Relaxed structures: R-3m B13C2(0001) on P63/mmc Mg(0001)

4 cells of B13C2(0001) on 13 of Mg(0001), with [2-1-10] along [7-5-20]; the film is strained by +0.4% and +0.4% in the plane and −0.1% along its normal. The learned potential PET-MAD placed the film on the substrate, for up to three pairs of terminations. DFT then relaxed up to 6 Å on each side of the interface, with the rest of the substrate held and the rest of the film rigid, and the same atoms of each slab alone.

The interface (156 B, 24 C and 65 Mg atoms), relaxed in r2SCAN+rVV10:
245
Lattice="-3.1418 10.8834 0 -7.8544 -8.1625 0 0 0 38.4" pbc="T T F"
Mg -7.854 -4.534 7.567
Mg -4.713 -4.534 7.567
Mg -9.425 -1.814 7.567
Mg -6.283 -1.814 7.567
Mg -3.142 -1.814 7.567
Mg -7.854 0.907 7.567
Mg -4.713 0.907 7.567
Mg -1.571 0.907 7.567
Mg -9.425 3.628 7.567
Mg -6.283 3.628 7.567
Mg -3.142 3.628 7.567
Mg -4.713 6.349 7.567
Mg -3.142 9.07 7.567
Mg -7.853 -6.35 10.183
Mg -6.282 -3.629 10.183
Mg -7.853 -0.908 10.183
Mg -4.711 -0.908 10.183
Mg -1.57 -0.908 10.183
Mg -9.424 1.813 10.183
Mg -6.282 1.813 10.183
Mg -3.14 1.813 10.183
Mg -7.853 4.534 10.183
Mg -4.711 4.534 10.183
Mg -1.57 4.534 10.183
Mg -6.282 7.254 10.183
Mg -3.14 7.254 10.183
Mg -7.854 -4.535 12.78
Mg -4.713 -4.535 12.78
Mg -9.425 -1.814 12.78
Mg -6.284 -1.814 12.78
Mg -3.142 -1.814 12.78
Mg -7.854 0.907 12.78
Mg -4.713 0.907 12.78
Mg -1.571 0.907 12.78
Mg -9.425 3.628 12.78
Mg -6.284 3.628 12.78
Mg -3.142 3.628 12.78
Mg -4.713 6.349 12.78
Mg -3.142 9.069 12.78
Mg -6.209 1.876 15.216
Mg -7.849 4.431 15.243
Mg -4.816 4.572 15.192
Mg -6.324 -3.561 15.271
Mg -7.916 -0.956 15.322
Mg -1.536 4.523 15.312
Mg -7.805 -6.329 15.446
Mg -4.812 -0.851 15.419
Mg -1.606 -0.923 15.394
Mg -3.173 7.177 15.432
Mg -9.451 1.76 15.525
Mg -3.118 1.834 15.524
Mg -6.366 7.267 15.596
Mg -5.579 -5.138 17.596
Mg -7.204 0.748 17.623
Mg -3.363 4.33 17.592
Mg -3.605 -1.496 18.151
Mg -1.265 1.025 18.174
Mg -3.394 8.626 18.151
Mg -6.288 4.055 18.403
Mg -6.288 -2.225 18.596
Mg -9.304 -1.518 18.599
Mg -8.41 -4.465 18.659
Mg -4.162 1.354 19.15
Mg -9.502 2.722 19.167
Mg -5.623 6.805 19.278
B -5.858 -6.013 19.709
B -4.637 -4.787 19.701
B -6.328 -4.346 19.686
B -1.957 -1.891 19.707
B -0.745 -0.641 19.707
B -7.471 -0.531 19.691
B -2.458 -0.224 19.707
B -6.274 0.717 19.714
B -7.954 1.13 19.73
B -3.58 3.499 19.716
B -2.383 4.759 19.683
B -4.085 5.155 19.686
C -4.856 -1.848 20.262
C -0.938 2.233 20.273
C -2.527 7.673 20.262
C -6.447 3.57 20.531
B -7.295 -5.504 20.675
B -5.22 -3.357 20.668
B -3.379 -1.411 20.69
B -5.989 -0.779 20.67
B -8.889 -0.068 20.679
B -1.311 0.738 20.698
B -6.821 2.076 20.736
B -2.068 3.299 20.675
B -4.96 4.002 20.741
B -7.552 4.656 20.738
B -2.907 6.163 20.66
B -3.625 8.755 20.689
B -6.86 -3.857 21.314
B -7.637 -1.231 21.322
B -2.93 0.219 21.34
B -5.617 0.862 21.333
B -8.451 1.564 21.343
B -3.694 2.856 21.338
B -9.206 4.232 21.332
B -1.686 4.96 21.311
B -4.502 5.659 21.332
B -7.183 6.332 21.339
B -5.265 8.332 21.338
B -3.263 10.409 21.34
C -8.015 -2.771 21.597
C -4.089 1.314 21.613
C -9.585 2.685 21.614
C -5.647 6.772 21.611
B -6.675 -5.311 22.378
B -5.402 -3.99 22.375
B -2.743 -1.235 22.393
B -6.47 -0.342 22.377
B -8.248 0.1 22.382
B -1.474 0.083 22.392
B -6.981 1.412 22.412
B -2.525 3.761 22.378
B -4.295 4.205 22.416
B -8.043 5.137 22.414
B -3.036 5.526 22.37
B -4.101 9.208 22.391
B -8.015 -2.768 23.054
B -4.091 1.315 23.06
B -9.585 2.685 23.061
B -5.648 6.771 23.06
B -7.794 -5.647 23.683
B -5.118 -2.866 23.685
B -3.868 -1.566 23.685
B -5.624 -1.131 23.686
B -9.37 -0.208 23.687
B -1.192 1.217 23.688
B -6.692 2.569 23.691
B -1.699 2.952 23.685
B -5.436 3.876 23.691
B -7.198 4.314 23.692
B -2.765 6.656 23.683
B -3.27 8.395 23.687
C -8.01 -2.765 24.483
C -4.082 1.317 24.483
C -9.581 2.677 24.483
C -5.653 6.758 24.483
B -7.581 -7.107 24.758
B -8.391 -4.303 24.757
B -3.654 -3.026 24.758
B -6.487 -2.326 24.757
B -9.152 -1.666 24.758
B -4.464 -0.222 24.757
B -9.962 1.138 24.757
B -2.56 1.756 24.757
B -5.224 2.416 24.758
B -8.058 3.116 24.757
B -6.035 5.22 24.757
B -4.13 7.197 24.757
B -7.177 -5.471 25.358
B -5.273 -3.492 25.358
B -3.249 -1.389 25.358
B -6.083 -0.689 25.357
B -8.748 -0.029 25.358
B -1.346 0.589 25.358
B -6.844 1.95 25.358
B -2.156 3.392 25.357
B -4.82 4.052 25.358
B -7.654 4.752 25.357
B -2.916 6.031 25.358
B -3.727 8.834 25.357
C -5.654 -5.031 25.632
C -1.726 -0.95 25.632
C -7.224 0.411 25.632
C -3.297 4.492 25.632
B -8.053 -6.656 26.426
B -8.546 -4.936 26.424
B -4.125 -2.575 26.426
B -5.862 -2.141 26.426
B -9.624 -1.215 26.426
B -4.618 -0.854 26.424
B -10.116 0.506 26.424
B -1.935 1.94 26.426
B -5.696 2.867 26.426
B -7.433 3.301 26.426
B -6.189 4.587 26.424
B -3.506 7.382 26.426
B -5.736 -4.945 27.049
B -1.809 -0.864 27.049
B -7.307 0.497 27.049
B -3.38 4.578 27.049
B -8.757 -2.047 27.665
B -4.829 2.034 27.665
B -10.327 3.394 27.665
B -6.4 7.475 27.665
B -8.3 -3.791 27.77
B -6.998 -2.433 27.77
B -4.373 0.291 27.77
B -3.07 1.648 27.77
B -9.871 1.651 27.77
B -8.569 3.008 27.77
B -5.944 5.732 27.77
B -4.641 7.09 27.77
C -5.742 -4.949 28.492
C -1.815 -0.868 28.492
C -7.313 0.493 28.492
C -3.385 4.574 28.492
B -7.618 -1.06 28.733
B -5.773 0.854 28.731
B -3.691 3.022 28.733
B -9.189 4.382 28.733
B -1.845 4.935 28.731
B -7.344 6.296 28.731
B -5.261 8.463 28.733
B -3.416 10.377 28.731
B -6.858 -3.876 28.888
B -2.931 0.206 28.888
B -8.429 1.566 28.888
B -4.502 5.647 28.888
B -7.736 -6.963 29.151
B -3.808 -2.882 29.151
B -9.306 -1.522 29.151
B -5.379 2.56 29.151
B -8.534 -4.376 29.52
B -6.425 -2.179 29.518
B -4.607 -0.295 29.52
B -10.105 1.066 29.52
B -2.498 1.902 29.518
B -7.996 3.262 29.518
B -6.178 5.147 29.52
B -4.069 7.344 29.518
C -4.887 -1.843 29.871
C -0.96 2.238 29.871
C -6.458 3.599 29.871
C -2.531 7.68 29.871
B -7.506 -3.249 30.327
B -3.579 0.833 30.327
B -9.077 2.193 30.327
B -5.15 6.274 30.327
B -9.131 -2.884 30.389
B -7.937 -1.64 30.396
B -5.204 1.197 30.389
B -4.009 2.441 30.396
B -10.702 2.557 30.389
B -9.508 3.802 30.396
B -6.775 6.639 30.389
B -5.58 7.883 30.396
B -7.969 -6.75 30.854
B -4.042 -2.669 30.854
B -9.54 -1.308 30.854
B -5.613 2.773 30.854

The strained slab of R-3m B13C2(0001) alone (156 B and 24 C atoms), relaxed in r2SCAN+rVV10:
180
Lattice="-3.1418 10.8834 0 -7.8544 -8.1625 0 0 0 25.6" pbc="T T F"
B -5.891 -5.932 7.248
B -4.774 -4.771 7.25
B -1.964 -1.85 7.248
B -0.847 -0.69 7.25
B -7.462 -0.49 7.248
B -6.346 0.67 7.25
B -3.535 3.591 7.248
B -2.418 4.752 7.25
B -6.338 -4.384 7.252
B -2.411 -0.303 7.252
B -7.909 1.057 7.252
B -3.982 5.138 7.252
C -4.882 -1.856 8.025
C -0.955 2.225 8.025
C -6.453 3.586 8.025
C -2.526 7.667 8.025
B -7.321 -5.507 8.153
B -5.254 -3.36 8.155
B -3.393 -1.426 8.153
B -5.999 -0.782 8.152
B -8.892 -0.066 8.153
B -1.327 0.721 8.155
B -6.825 2.082 8.155
B -2.071 3.299 8.152
B -4.964 4.015 8.153
B -7.569 4.66 8.152
B -2.898 6.163 8.155
B -3.643 8.741 8.152
B -6.903 -3.842 8.793
B -7.65 -1.253 8.788
B -2.975 0.239 8.793
B -5.592 0.886 8.79
B -8.474 1.599 8.793
B -3.723 2.828 8.788
B -9.221 4.189 8.788
B -1.664 4.967 8.79
B -4.546 5.681 8.793
B -7.162 6.328 8.79
B -5.294 8.27 8.788
B -3.235 10.409 8.79
C -8.024 -2.763 9.105
C -4.097 1.318 9.105
C -9.595 2.679 9.105
C -5.668 6.76 9.105
B -6.697 -5.33 9.848
B -5.409 -3.992 9.849
B -2.77 -1.248 9.848
B -6.465 -0.335 9.847
B -8.268 0.112 9.848
B -1.482 0.089 9.849
B -6.98 1.449 9.849
B -2.537 3.746 9.847
B -4.34 4.193 9.848
B -8.035 5.107 9.847
B -3.053 5.531 9.849
B -4.108 9.188 9.847
B -8.026 -2.758 10.555
B -4.099 1.323 10.555
B -9.597 2.684 10.555
B -5.67 6.765 10.555
B -7.798 -5.648 11.169
B -5.134 -2.88 11.169
B -3.87 -1.567 11.169
B -5.641 -1.128 11.172
B -9.368 -0.206 11.169
B -1.206 1.202 11.169
B -6.705 2.562 11.169
B -1.714 2.953 11.172
B -5.441 3.875 11.169
B -7.212 4.314 11.172
B -2.777 6.643 11.169
B -3.285 8.395 11.172
C -8.021 -2.767 11.972
C -4.094 1.314 11.972
C -9.592 2.675 11.972
C -5.665 6.756 11.972
B -7.593 -7.109 12.247
B -8.403 -4.305 12.246
B -3.666 -3.028 12.247
B -6.499 -2.328 12.246
B -9.164 -1.668 12.247
B -4.476 -0.224 12.246
B -9.974 1.136 12.246
B -2.571 1.754 12.246
B -5.236 2.414 12.247
B -8.069 3.114 12.246
B -6.047 5.217 12.246
B -4.142 7.195 12.246
B -7.189 -5.473 12.847
B -5.285 -3.494 12.848
B -3.261 -1.391 12.847
B -6.095 -0.692 12.846
B -8.759 -0.031 12.847
B -1.357 0.587 12.848
B -6.855 1.948 12.848
B -2.168 3.39 12.846
B -4.832 4.05 12.847
B -7.666 4.75 12.846
B -2.928 6.029 12.848
B -3.739 8.831 12.846
C -5.665 -5.033 13.122
C -1.738 -0.952 13.122
C -7.236 0.409 13.122
C -3.309 4.49 13.122
B -8.065 -6.658 13.915
B -8.557 -4.938 13.913
B -4.137 -2.577 13.915
B -5.874 -2.143 13.915
B -9.635 -1.217 13.915
B -4.63 -0.856 13.913
B -10.128 0.504 13.913
B -1.947 1.938 13.915
B -5.708 2.865 13.915
B -7.445 3.299 13.915
B -6.201 4.585 13.913
B -3.518 7.38 13.915
B -5.748 -4.947 14.538
B -1.82 -0.866 14.538
B -7.319 0.495 14.538
B -3.391 4.576 14.538
B -8.768 -2.05 15.154
B -4.841 2.032 15.154
B -10.339 3.392 15.154
B -6.412 7.473 15.154
B -8.312 -3.793 15.259
B -7.009 -2.435 15.259
B -4.385 0.289 15.259
B -9.883 1.649 15.259
B -3.082 1.646 15.259
B -8.58 3.006 15.259
B -5.956 5.73 15.259
B -4.653 7.088 15.259
C -5.754 -4.951 15.981
C -1.826 -0.87 15.981
C -7.325 0.49 15.981
C -3.397 4.572 15.981
B -7.63 -1.062 16.222
B -5.785 0.852 16.22
B -3.702 3.019 16.222
B -9.2 4.38 16.222
B -1.857 4.933 16.22
B -7.355 6.294 16.22
B -5.273 8.461 16.222
B -3.428 10.375 16.22
B -6.87 -3.878 16.377
B -2.943 0.203 16.377
B -8.441 1.564 16.377
B -4.514 5.645 16.377
B -7.747 -6.965 16.64
B -3.82 -2.884 16.64
B -9.318 -1.524 16.64
B -5.391 2.558 16.64
B -8.546 -4.378 17.009
B -6.437 -2.181 17.007
B -4.619 -0.297 17.009
B -10.117 1.063 17.009
B -2.51 1.9 17.007
B -8.008 3.26 17.007
B -6.19 5.145 17.009
B -4.081 7.342 17.007
C -4.899 -1.845 17.36
C -0.972 2.236 17.36
C -6.47 3.597 17.36
C -2.542 7.678 17.36
B -7.518 -3.251 17.816
B -3.591 0.831 17.816
B -9.089 2.191 17.816
B -5.162 6.272 17.816
B -9.143 -2.887 17.878
B -7.948 -1.642 17.885
B -5.216 1.195 17.878
B -4.021 2.439 17.885
B -10.714 2.555 17.878
B -9.519 3.8 17.885
B -6.787 6.636 17.878
B -5.592 7.881 17.885
B -7.981 -6.752 18.343
B -4.054 -2.671 18.343
B -9.552 -1.311 18.343
B -5.625 2.771 18.343

The interface (156 B, 24 C and 65 Mg atoms), relaxed in r2SCAN+rVV10:
245
Lattice="-3.1418 10.8834 0 -7.8544 -8.1625 0 0 0 36" pbc="T T F"
Mg -7.854 -4.534 6.516
Mg -4.713 -4.534 6.516
Mg -9.425 -1.814 6.516
Mg -6.283 -1.814 6.516
Mg -3.142 -1.814 6.516
Mg -7.854 0.907 6.516
Mg -4.713 0.907 6.516
Mg -1.571 0.907 6.516
Mg -9.425 3.628 6.516
Mg -6.283 3.628 6.516
Mg -3.142 3.628 6.516
Mg -4.713 6.349 6.516
Mg -3.142 9.07 6.516
Mg -7.853 -6.35 9.132
Mg -6.282 -3.629 9.132
Mg -7.853 -0.908 9.132
Mg -4.711 -0.908 9.132
Mg -1.57 -0.908 9.132
Mg -9.424 1.813 9.132
Mg -6.282 1.813 9.132
Mg -3.14 1.813 9.132
Mg -7.853 4.534 9.132
Mg -4.711 4.534 9.132
Mg -1.57 4.534 9.132
Mg -6.282 7.254 9.132
Mg -3.14 7.254 9.132
Mg -7.854 -4.535 11.729
Mg -4.713 -4.535 11.729
Mg -9.425 -1.814 11.729
Mg -6.284 -1.814 11.729
Mg -3.142 -1.814 11.729
Mg -7.854 0.907 11.729
Mg -4.713 0.907 11.729
Mg -1.571 0.907 11.729
Mg -9.425 3.628 11.729
Mg -6.284 3.628 11.729
Mg -3.142 3.628 11.729
Mg -4.713 6.349 11.729
Mg -3.142 9.069 11.729
Mg -1.608 -0.934 14.191
Mg -3.049 1.783 14.23
Mg -3.193 7.208 14.223
Mg -7.76 -6.234 14.289
Mg -6.325 -3.558 14.26
Mg -6.43 1.819 14.252
Mg -1.561 4.471 14.262
Mg -7.845 4.556 14.304
Mg -6.197 7.28 14.31
Mg -4.715 -0.989 14.38
Mg -7.888 -0.862 14.36
Mg -9.59 1.883 14.446
Mg -4.689 4.418 14.418
Mg -4.679 1.079 16.477
Mg -4.724 -4.279 16.607
Mg -1.225 0.67 16.599
Mg -1.81 6.128 16.585
Mg -6.417 3.421 17.003
Mg -3.702 8.712 16.967
Mg -6.545 -1.533 17.128
Mg -8.485 0.869 17.066
Mg -2.787 3.16 17.106
Mg -4.911 5.955 17.089
Mg -7.639 -4.257 17.245
Mg -3.443 -1.567 17.619
B -0.766 2.134 18.325
B -6.84 5.425 18.308
B -5.216 -0.004 18.351
Mg -9.052 3.697 18.428
B -2.19 7.566 18.356
B -5.809 -3.33 18.742
B -1.462 -0.741 18.746
B -5.627 1.675 18.825
B -7.349 2.084 18.768
B -3.003 4.771 18.76
B -5.3 -4.991 18.898
B -4.068 -3.755 18.865
B -6.862 0.38 18.88
B -0.25 0.517 18.878
B -1.945 0.976 18.898
B -1.757 5.976 18.921
B -3.462 6.437 18.906
C -8.281 -4.89 19.461
C -4.367 -0.762 19.512
C -9.83 0.566 19.472
C -5.948 4.686 19.463
B -6.762 -4.472 19.826
B -4.709 -2.307 19.84
B -2.861 -0.277 19.833
B -8.309 0.948 19.838
B -6.244 3.129 19.815
B -1.53 4.42 19.815
B -4.437 5.176 19.799
B -3.116 9.839 19.797
B -0.806 1.817 20.047
B -7.011 5.738 20.047
B -5.444 0.285 20.055
B -2.353 7.275 20.057
B -6.342 -2.814 20.403
B -1.625 -1.465 20.409
B -7.87 2.598 20.425
B -3.194 3.985 20.382
B -7.449 -7.59 20.532
B -3.508 -3.463 20.528
B -8.985 -2.141 20.549
B -7.109 -0.166 20.545
B -2.446 1.324 20.547
B -5.07 1.982 20.51
B -4.016 6.772 20.544
B -5.537 -5.588 20.552
C -7.451 -1.72 20.785
C -3.559 2.462 20.774
C -9.027 3.715 20.76
C -5.136 7.9 20.782
B -6.179 -4.258 21.542
B -4.891 -2.918 21.539
B -2.254 -0.161 21.54
B -7.735 1.176 21.55
B -6.443 2.53 21.537
B -2.017 4.819 21.53
B -3.829 5.289 21.529
B -3.584 10.259 21.529
B -5.963 0.792 21.628
B -0.97 1.119 21.633
B -7.54 6.23 21.633
B -2.532 6.551 21.634
B -7.448 -1.73 22.237
B -3.566 2.473 22.232
B -9.025 3.703 22.227
B -5.137 7.905 22.236
B -7.293 -4.566 22.849
B -4.629 -1.793 22.848
B -3.359 -0.499 22.85
B -6.196 3.651 22.847
B -1.206 4.012 22.849
B -4.931 4.945 22.846
B -2.77 9.456 22.846
B -5.115 -0.05 22.871
B -8.859 0.875 22.852
B -0.684 2.281 22.874
B -6.688 5.391 22.874
B -2.254 7.725 22.874
C -7.508 -1.69 23.653
C -3.581 2.392 23.653
C -9.079 3.752 23.653
C -5.152 7.833 23.653
B -7.079 -6.032 23.928
B -7.89 -3.228 23.927
B -3.152 -1.951 23.928
B -5.985 -1.25 23.927
B -8.65 -0.59 23.928
B -3.962 0.853 23.927
B -9.46 2.213 23.927
B -2.058 2.831 23.927
B -4.723 3.491 23.928
B -7.556 4.191 23.927
B -5.533 6.295 23.927
B -3.629 8.273 23.927
B -6.675 -4.396 24.528
B -4.771 -2.417 24.529
B -2.748 -0.314 24.528
B -5.582 0.386 24.527
B -8.246 1.046 24.528
B -0.844 1.664 24.529
B -6.342 3.025 24.529
B -1.654 4.467 24.527
B -4.319 5.128 24.528
B -7.152 5.827 24.527
B -2.415 7.106 24.529
B -3.225 9.909 24.527
C -5.152 -3.956 24.802
C -1.225 0.126 24.802
C -6.723 1.486 24.802
C -2.796 5.567 24.802
B -7.533 -5.594 25.61
B -8.04 -3.837 25.609
B -3.606 -1.512 25.61
B -5.381 -1.074 25.608
B -9.104 -0.152 25.61
B -4.112 0.244 25.609
B -9.611 1.605 25.609
B -1.453 3.008 25.608
B -5.177 3.929 25.61
B -6.951 4.368 25.608
B -5.683 5.686 25.609
B -3.024 8.45 25.608
B -5.151 -3.938 26.218
B -1.224 0.143 26.218
B -6.722 1.504 26.218
B -2.795 5.585 26.218
B -6.703 -6.392 26.924
B -7.764 -2.718 26.926
B -2.776 -2.311 26.924
B -6.489 -1.393 26.923
B -8.274 -0.95 26.924
B -3.837 1.363 26.926
B -9.335 2.723 26.926
B -2.562 2.688 26.923
B -4.347 3.131 26.924
B -8.06 4.049 26.923
B -5.407 6.804 26.926
B -4.133 8.13 26.923
C -5.152 -3.949 27.661
C -1.224 0.132 27.661
C -6.723 1.493 27.661
C -2.795 5.574 27.661
B -7.583 -7.6 27.98
B -5.528 -5.463 27.971
B -3.655 -3.519 27.98
B -6.275 -2.873 27.983
B -9.153 -2.158 27.98
B -1.601 -1.382 27.971
B -7.099 -0.021 27.971
B -2.348 1.208 27.983
B -5.226 1.923 27.98
B -7.846 2.569 27.983
B -3.171 4.06 27.971
B -3.919 6.65 27.983
B -7.183 -5.928 28.609
B -7.925 -3.363 28.614
B -3.256 -1.846 28.609
B -5.848 -1.206 28.612
B -8.754 -0.486 28.609
B -3.998 0.718 28.614
B -9.496 2.079 28.614
B -1.921 2.876 28.612
B -4.827 3.595 28.609
B -7.419 4.236 28.612
B -5.569 6.16 28.614
B -3.491 8.317 28.612
C -8.296 -4.858 28.724
C -4.368 -0.777 28.724
C -9.866 0.584 28.724
C -5.939 4.665 28.724
B -6.831 -2.335 29.519
B -8.414 -1.942 29.517
B -7.282 -0.769 29.508
B -2.904 1.746 29.519
B -4.486 2.139 29.517
B -8.402 3.107 29.519
B -3.355 3.312 29.508
B -9.984 3.5 29.517
B -8.853 4.672 29.508
B -4.475 7.188 29.519
B -6.057 7.581 29.517
B -4.926 8.754 29.508

The strained slab of R-3m B13C2(0001) alone (156 B and 24 C atoms), relaxed in r2SCAN+rVV10:
180
Lattice="-3.1418 10.8834 0 -7.8544 -8.1625 0 0 0 25.6" pbc="T T F"
B -8.091 -5.989 7.299
B -3.229 -0.914 7.281
B -8.726 0.448 7.28
B -5.727 3.539 7.3
B -1.622 -0.747 7.62
B -7.12 0.615 7.619
B -0.371 0.557 7.628
B -5.869 1.922 7.63
B -5.387 -4.841 7.71
B -4.272 -3.691 7.715
B -5.826 -3.304 7.723
B -3.029 4.681 7.709
B -1.915 5.831 7.714
B -3.47 6.218 7.723
B -1.985 0.854 7.951
B -7.486 2.214 7.952
C -8.301 -4.876 8.244
C -4.373 -0.746 8.213
C -9.87 0.612 8.211
C -5.944 4.649 8.244
B -5.521 0.345 8.518
B -3.163 9.866 8.519
B -6.801 -4.412 8.641
B -4.75 -2.281 8.627
B -1.568 4.376 8.595
B -4.443 5.109 8.641
B -7.068 5.738 8.595
B -2.393 7.241 8.626
B -2.903 -0.281 8.877
B -8.402 1.08 8.877
B -0.893 1.811 8.88
B -6.392 3.172 8.877
B -7.504 -7.581 9.325
B -5.577 -5.585 9.271
B -3.514 -3.475 9.268
B -6.389 -2.744 9.274
B -9.012 -2.115 9.268
B -1.611 -1.494 9.321
B -7.11 -0.133 9.321
B -5.148 1.943 9.326
B -3.219 3.937 9.271
B -4.034 6.778 9.273
B -2.53 1.365 9.435
B -8.028 2.726 9.435
C -7.513 -1.649 9.589
C -3.67 2.445 9.625
C -9.168 3.806 9.626
C -5.155 7.874 9.589
B -6.169 -4.224 10.334
B -4.898 -2.918 10.328
B -5.964 0.751 10.331
B -2.032 4.841 10.322
B -3.812 5.297 10.333
B -7.531 6.201 10.322
B -2.542 6.604 10.327
B -3.607 10.274 10.332
B -2.238 -0.173 10.463
B -0.986 1.145 10.468
B -7.736 1.189 10.463
B -6.484 2.506 10.466
B -7.526 -1.68 11.05
B -5.17 7.843 11.05
B -3.663 2.489 11.072
B -9.161 3.85 11.073
B -7.288 -4.555 11.665
B -4.626 -1.799 11.664
B -3.37 -0.49 11.706
B -5.115 -0.062 11.671
B -8.868 0.87 11.706
B -0.694 2.299 11.705
B -6.192 3.659 11.704
B -1.203 4.039 11.661
B -4.931 4.968 11.665
B -6.7 5.399 11.661
B -2.269 7.724 11.664
B -2.757 9.46 11.671
C -7.515 -1.679 12.477
C -3.588 2.403 12.477
C -9.086 3.763 12.477
C -5.159 7.844 12.477
B -7.086 -6.021 12.753
B -7.897 -3.217 12.752
B -3.159 -1.94 12.753
B -5.992 -1.239 12.752
B -8.657 -0.579 12.753
B -3.97 0.864 12.752
B -9.468 2.224 12.752
B -2.065 2.842 12.752
B -4.73 3.502 12.753
B -7.563 4.202 12.752
B -5.54 6.306 12.752
B -3.636 8.284 12.752
B -6.682 -4.385 13.353
B -4.778 -2.406 13.353
B -2.755 -0.303 13.353
B -5.589 0.397 13.352
B -8.253 1.057 13.353
B -0.851 1.675 13.353
B -6.349 3.036 13.353
B -1.661 4.478 13.352
B -4.326 5.138 13.353
B -7.16 5.838 13.352
B -2.422 7.117 13.353
B -3.232 9.92 13.352
C -5.159 -3.945 13.627
C -1.232 0.137 13.627
C -6.73 1.497 13.627
C -2.803 5.578 13.627
B -7.541 -5.583 14.435
B -8.047 -3.826 14.433
B -3.613 -1.502 14.435
B -5.388 -1.063 14.432
B -9.111 -0.141 14.435
B -4.12 0.255 14.433
B -9.618 1.616 14.433
B -1.46 3.019 14.432
B -5.184 3.94 14.435
B -6.959 4.379 14.432
B -5.691 5.697 14.433
B -3.031 8.46 14.432
B -5.159 -3.927 15.043
B -1.231 0.154 15.043
B -6.729 1.515 15.043
B -2.802 5.596 15.043
B -6.71 -6.381 15.749
B -2.783 -2.3 15.749
B -6.496 -1.382 15.748
B -8.281 -0.939 15.749
B -2.569 2.699 15.748
B -4.354 3.142 15.749
B -8.067 4.06 15.748
B -4.14 8.141 15.748
B -7.771 -2.707 15.751
B -3.844 1.374 15.751
B -9.342 2.734 15.751
B -5.415 6.816 15.751
C -5.159 -3.938 16.485
C -1.232 0.143 16.485
C -6.73 1.504 16.485
C -2.803 5.585 16.485
B -7.59 -7.589 16.804
B -5.535 -5.452 16.796
B -3.663 -3.508 16.804
B -6.282 -2.862 16.808
B -9.161 -2.147 16.804
B -1.608 -1.371 16.796
B -7.106 -0.01 16.796
B -2.355 1.219 16.808
B -5.234 1.934 16.804
B -7.853 2.58 16.808
B -3.179 4.071 16.796
B -3.926 6.661 16.808
B -7.19 -5.917 17.434
B -7.932 -3.352 17.439
B -3.263 -1.835 17.434
B -5.855 -1.195 17.437
B -8.761 -0.475 17.434
B -4.005 0.729 17.439
B -9.503 2.09 17.439
B -1.928 2.887 17.437
B -4.834 3.606 17.434
B -7.426 4.247 17.437
B -5.576 6.171 17.439
B -3.499 8.328 17.437
C -8.303 -4.847 17.548
C -4.376 -0.766 17.548
C -9.874 0.595 17.548
C -5.946 4.676 17.548
B -6.838 -2.324 18.343
B -8.421 -1.931 18.342
B -7.289 -0.758 18.333
B -2.911 1.757 18.343
B -4.494 2.15 18.342
B -8.409 3.118 18.343
B -3.362 3.323 18.333
B -9.992 3.511 18.342
B -8.86 4.683 18.333
B -4.482 7.199 18.343
B -6.064 7.592 18.342
B -4.933 8.765 18.333
